Relaxed structures: Fm-3m LaMg3(110) on Fm-3m CaF2(110)

1 cell of LaMg3(110) on 2 of CaF2(110), with [1-10] along [001]; the film is strained by +2.8% and +2.8% in the plane and −1.6% along its normal. The learned potential PET-MAD placed the film on the substrate, for up to three pairs of terminations. DFT then relaxed up to 6 Å on each side of the interface, with the rest of the substrate held and the rest of the film rigid, and the same atoms of each slab alone.

The strained slab of Fm-3m LaMg3(110) alone (5 La and 15 Mg atoms), relaxed in r2SCAN+rVV10:
20
Lattice="0 5.4269 0 -7.6747 0 0 0 0 24" pbc="T T F"
Mg -7.665 0 6.681
Mg -3.857 0 6.681
La -1.923 2.714 6.845
Mg -5.761 2.714 6.999
La -5.76 0.001 9.328
Mg -1.923 0.001 9.358
Mg -7.628 2.715 9.444
Mg -3.893 2.715 9.443
Mg -3.792 0 12.002
Mg -0.052 0.002 12.002
Mg -5.759 2.714 12.001
La -1.923 2.714 12.001
Mg -7.638 2.715 14.523
Mg -3.883 2.715 14.52
La -5.764 0.003 14.623
Mg -1.922 5.423 14.597
Mg -5.764 2.713 16.95
La -1.926 2.711 17.057
Mg -3.873 0 17.255
Mg -7.652 5.426 17.252
